Relaxed crystal structures

Hf3(BO3)4 (I-43d), relaxed in r2SCAN:
{"group": "I-43d", "cell": {"a": 9.566}, "sites": [["Hf", "12a", 0.375, 0, 0.25], ["B", "16c", 0.1998, 0.1998, 0.1998], ["O", "48e", 0.3143, 0.168, 0.1219]]}
